Relaxed surfaces of Fe3Pt13 (Amm2)

Miller indices refer to the conventional cell with roughly a = 5.6 Å, b = 9.2 Å, c = 9.6 Å. A slab's termination, or an adsorbate's site, needn't be the most stable one. Unless it was free, the lattice is the bulk crystal's, which may come from another functional.

A (010) slab with Pt8 beyond the crystal's formula (Fe6Pt34, net moment 31.9 μB), relaxed in r2SCAN:
40
Lattice="5.5115 0 0 0 9.5031 0 0 0 23.5215" pbc="T T F"
Pt 1.345 3.961 7.243
Pt 4.167 3.961 7.243
Pt 0 6.341 7.212
Pt 2.756 6.35 7.216
Pt 1.38 8.723 7.219
Pt 4.132 8.723 7.219
Pt 0 1.612 7.251
Pt 2.756 1.631 7.257
Fe 1.349 2.348 9.429
Fe 4.162 2.348 9.429
Fe 0 4.79 9.435
Pt 0 0.032 9.506
Pt 2.756 0.048 9.5
Pt 2.756 4.577 9.457
Pt 1.376 7.039 9.529
Pt 4.135 7.039 9.529
Pt 0 1.607 11.682
Pt 2.756 1.615 11.671
Pt 1.361 3.981 11.659
Pt 4.151 3.981 11.659
Pt 0 6.359 11.84
Pt 2.756 6.366 11.85
Pt 1.361 8.733 11.862
Pt 4.151 8.733 11.862
Pt 1.376 2.288 13.993
Pt 4.135 2.288 13.993
Pt 0 4.784 14.016
Pt 2.756 4.799 14.022
Fe 0 0.038 14.087
Fe 1.349 7.1 14.093
Fe 4.162 7.1 14.093
Pt 2.756 9.329 14.064
Pt 0 1.59 16.31
Pt 2.756 1.598 16.305
Pt 1.38 3.971 16.303
Pt 4.132 3.971 16.303
Pt 0 6.363 16.271
Pt 2.756 6.382 16.264
Pt 1.345 8.713 16.279
Pt 4.167 8.713 16.279

A (010) slab with Pt14 beyond the crystal's formula (Fe12Pt66, net moment 63.3 μB), relaxed in r2SCAN:
78
Lattice="9.5031 0 0 0 11.023 0 0 0 23.5215" pbc="T T F"
Pt 6.337 0.001 7.239
Pt 8.717 1.383 7.249
Pt 1.604 0.002 7.284
Pt 3.954 1.348 7.273
Pt 1.623 2.756 7.298
Pt 6.341 2.765 7.252
Pt 8.711 4.136 7.274
Pt 3.957 4.174 7.287
Pt 1.601 5.515 7.303
Pt 6.342 5.55 7.328
Pt 3.957 6.856 7.291
Pt 8.68 6.888 7.327
Pt 6.362 8.237 7.33
Pt 1.62 8.265 7.308
Pt 8.712 9.633 7.262
Pt 3.957 9.682 7.305
Pt 0.05 0.003 9.54
Fe 4.798 0.017 9.456
Fe 2.355 1.351 9.48
Pt 7.052 1.384 9.55
Pt 4.587 2.758 9.491
Fe 2.344 4.165 9.465
Pt 7.04 4.178 9.543
Fe 4.806 5.526 9.469
Pt 9.475 5.525 9.534
Fe 2.348 6.861 9.462
Pt 4.659 8.23 9.468
Pt 0.008 8.255 9.534
Pt 7.056 9.645 9.535
Fe 2.347 9.659 9.457
Pt 0.061 2.755 9.554
Pt 3.986 6.865 11.642
Pt 3.973 9.659 11.637
Pt 1.616 0.007 11.745
Pt 3.979 1.344 11.692
Pt 1.633 2.745 11.746
Pt 3.974 4.145 11.677
Pt 1.602 5.502 11.683
Pt 1.613 8.271 11.677
Pt 6.365 2.759 11.844
Pt 6.367 5.518 11.776
Pt 8.731 6.855 11.829
Pt 6.385 8.256 11.776
Pt 8.725 9.657 11.845
Pt 6.353 11.014 11.838
Pt 8.738 1.354 11.88
Pt 8.725 4.148 11.884
Pt 4.724 0.013 13.988
Pt 4.759 2.744 13.987
Pt 2.305 4.134 13.986
Pt 4.802 5.514 13.982
Pt 2.301 6.896 13.972
Fe 7.107 6.862 14.041
Pt 4.812 8.267 13.967
Pt 9.338 8.269 14.03
Pt 2.289 9.69 13.978
Fe 0.055 0.014 14.053
Fe 7.1 1.349 14.06
Pt 9.411 2.719 14.053
Fe 7.098 4.148 14.064
Fe 0.046 5.529 14.065
Fe 7.096 9.677 14.056
Pt 1.59 0.039 16.194
Pt 6.352 0.003 16.219
Pt 8.709 1.345 16.231
Pt 3.929 1.376 16.194
Pt 1.61 2.726 16.191
Pt 6.372 2.753 16.213
Pt 8.709 4.17 16.217
Pt 6.356 5.513 16.238
Pt 8.706 6.859 16.249
Pt 6.375 8.267 16.223
Pt 3.96 9.647 16.248
Pt 8.708 9.686 16.235
Pt 3.961 4.121 16.26
Pt 1.585 5.512 16.282
Pt 3.965 6.895 16.273
Pt 1.589 8.276 16.269

A (010) slab with FePt29 beyond the crystal's formula (Fe10Pt68, net moment 56.1 μB), relaxed in r2SCAN:
78
Lattice="9.5031 0 0 0 11.023 0 0 0 23.5215" pbc="T T F"
Pt 8.723 1.378 7.233
Pt 8.728 4.133 7.232
Pt 6.344 5.512 7.218
Pt 8.728 6.89 7.232
Pt 8.723 9.645 7.233
Pt 1.634 0 7.266
Pt 6.328 0 7.28
Pt 3.973 1.337 7.278
Pt 1.639 2.748 7.273
Pt 6.343 2.747 7.251
Pt 3.966 4.161 7.264
Pt 1.623 5.512 7.274
Pt 3.966 6.862 7.264
Pt 1.639 8.275 7.273
Pt 6.343 8.276 7.251
Pt 3.973 9.686 7.278
Fe 4.778 5.512 9.447
Pt 0.052 0 9.511
Fe 2.394 1.315 9.454
Pt 7.042 1.36 9.538
Pt 0.078 2.747 9.504
Pt 4.569 2.718 9.481
Fe 2.353 4.139 9.456
Pt 7.042 4.132 9.528
Pt 0.05 5.512 9.522
Fe 2.353 6.884 9.456
Pt 7.042 6.891 9.528
Pt 0.078 8.276 9.504
Pt 4.569 8.305 9.481
Fe 2.394 9.708 9.454
Pt 7.042 9.663 9.538
Pt 1.586 0 11.701
Pt 3.955 1.361 11.688
Pt 1.589 2.762 11.707
Pt 3.955 4.149 11.668
Pt 1.554 5.512 11.732
Pt 3.955 6.874 11.668
Pt 1.589 8.261 11.707
Pt 3.955 9.662 11.688
Pt 6.306 0 11.789
Pt 6.341 2.749 11.814
Pt 8.707 4.15 11.833
Pt 6.338 5.512 11.821
Pt 8.707 6.873 11.833
Pt 6.341 8.274 11.814
Pt 8.707 1.362 11.853
Pt 8.707 9.661 11.853
Pt 4.802 0 13.999
Pt 2.29 1.379 13.993
Pt 4.829 2.765 14.018
Pt 9.321 2.794 14.041
Pt 2.29 4.151 13.983
Pt 4.803 5.512 14.011
Pt 2.29 6.872 13.983
Pt 9.321 8.229 14.041
Pt 4.829 8.258 14.018
Pt 2.29 9.644 13.993
Fe 0.026 0 14.075
Fe 7.105 1.373 14.065
Fe 7.145 4.197 14.067
Fe 7.145 6.826 14.067
Fe 7.105 9.65 14.065
Pt 6.375 0 16.247
Pt 6.391 2.763 16.248
Pt 8.725 4.175 16.244
Pt 1.576 5.512 16.241
Pt 8.725 6.848 16.244
Pt 6.391 8.26 16.248
Pt 1.592 0 16.303
Pt 3.977 1.378 16.29
Pt 8.718 1.35 16.258
Pt 1.591 2.765 16.271
Pt 3.971 4.134 16.288
Pt 6.386 5.512 16.256
Pt 3.971 6.889 16.288
Pt 1.591 8.258 16.271
Pt 3.977 9.645 16.29
Pt 8.718 9.673 16.258

A (010) slab with Pt6 beyond the crystal's formula (Fe6Pt32, net moment 31 μB), relaxed in r2SCAN:
38
Lattice="5.5115 0 0 0 9.5031 0 0 0 23.5215" pbc="T T F"
Pt 2.751 1.613 7.348
Pt 5.506 1.59 7.336
Pt 1.339 3.946 7.323
Pt 0.031 6.333 7.344
Pt 4.121 8.692 7.301
Pt 4.165 3.951 7.351
Pt 2.726 6.351 7.368
Pt 1.376 8.671 7.373
Fe 1.348 2.349 9.493
Fe 4.149 2.353 9.509
Pt 2.709 4.685 9.503
Fe 0.029 4.82 9.482
Pt 2.745 0.018 9.577
Pt 4.188 7.06 9.554
Pt 0.012 9.498 9.561
Pt 2.749 1.636 11.747
Pt 5.498 1.613 11.741
Pt 1.356 3.974 11.674
Pt 4.158 3.983 11.655
Pt 0.013 6.364 11.781
Pt 2.763 6.388 11.775
Pt 4.156 8.725 11.848
Pt 1.354 8.735 11.866
Pt 2.766 4.769 13.944
Fe 5.483 0.069 14.04
Pt 1.324 2.308 13.968
Pt 5.5 4.746 13.961
Fe 1.362 7.105 14.013
Fe 4.163 7.1 14.029
Pt 2.802 9.436 14.018
Pt 4.136 3.919 16.149
Pt 2.786 1.599 16.153
Pt 5.48 1.582 16.178
Pt 1.391 3.94 16.22
Pt 0.006 6.341 16.185
Pt 2.76 6.365 16.174
Pt 1.347 8.702 16.17
Pt 4.172 8.698 16.199
